Relaxed structures: InAs0.875Sb0.125/AlAs0.375Sb0.625 on GaSb(001)

Each layer is strained to the substrate's lattice, and an alloy is one quasirandom cell.

A superlattice of the two layers (Al24As32In24Sb16), relaxed in r2SCAN:
96
Lattice="8.6394 0 0 0 8.6394 0 0 0 36.044" pbc="T T T"
In 4.2 4.312 0.614
In 4.285 0.01 0.707
In 0.129 4.238 0.681
In 0.033 0.069 0.774
Sb 6.464 4.314 2.234
As 2.179 0.011 2.31
As 6.46 0.015 2.25
As 2.185 4.308 2.308
In 2.193 2.158 3.848
In 2.163 6.483 3.834
In 6.446 2.082 3.886
In 6.479 6.566 3.873
As 0.008 2.149 5.345
As 4.31 2.147 5.432
As 0.01 6.494 5.389
As 4.312 6.493 5.398
In 0.01 0.026 6.906
In 4.324 4.329 6.939
In 8.638 4.297 6.888
In 4.311 8.631 6.957
As 2.139 0.021 8.453
As 6.501 0.02 8.452
As 2.14 4.3 8.455
As 6.503 4.3 8.452
In 2.076 6.493 9.939
In 6.572 6.479 9.946
In 2.156 2.146 10.024
In 6.485 2.16 10.029
As 0.005 2.143 11.57
As 4.316 2.132 11.57
As 0.008 6.503 11.564
Sb 4.32 6.495 11.577
In 8.626 0.004 13.149
In 0.064 4.324 13.062
In 4.341 0.086 13.248
In 4.243 4.219 13.161
As 2.136 0.015 14.699
As 2.125 4.307 14.702
As 6.51 0.019 14.782
Sb 6.503 4.312 14.776
In 2.116 2.157 16.236
In 2.163 6.486 16.219
In 6.521 2.079 16.429
In 6.48 6.57 16.41
As 4.246 2.145 17.822
As 0.076 2.144 17.924
As 0.077 6.497 17.874
As 4.247 6.498 17.866
Al 4.201 4.296 19.125
Al 4.181 0.026 19.154
Al 0.127 4.333 19.178
Al 0.147 8.627 19.207
As 2.186 0.011 20.641
Sb 6.463 0.011 20.563
As 2.185 4.311 20.603
Sb 6.463 4.31 20.559
Al 2.248 6.474 21.939
Al 2.175 2.166 21.989
Al 6.474 2.161 22.117
Al 6.367 6.48 22.069
As 0.029 2.163 23.383
As 4.295 2.163 23.39
Sb 0.019 6.477 23.45
As 4.278 6.477 23.412
Al 4.303 0.011 24.734
Al 4.304 4.309 24.737
Al 0.01 0.138 24.846
Al 0.009 4.181 24.849
Sb 2.194 0.044 26.347
Sb 2.195 4.275 26.346
Sb 6.44 0.042 26.353
Sb 6.44 4.277 26.352
Al 2.165 6.478 27.823
Al 2.279 2.161 27.949
Al 6.477 6.477 27.871
Al 6.345 2.162 27.989
Sb 0.022 2.163 29.403
As 4.281 2.163 29.417
Sb 0.033 6.474 29.409
Sb 4.291 6.475 29.409
Al 4.222 0.117 30.847
Al 4.215 4.202 30.864
Al 0.114 0.006 30.957
Al 0.121 4.311 30.973
As 2.207 0.036 32.32
Sb 6.449 0.035 32.346
As 2.207 4.282 32.36
Sb 6.45 4.281 32.354
Al 2.279 6.501 33.63
Al 2.174 2.135 33.744
Al 6.327 6.479 33.829
Al 6.484 2.156 33.943
As 0.065 2.129 35.145
As 4.269 2.136 35.146
Sb 0.043 6.499 35.103
As 4.241 6.503 35.153
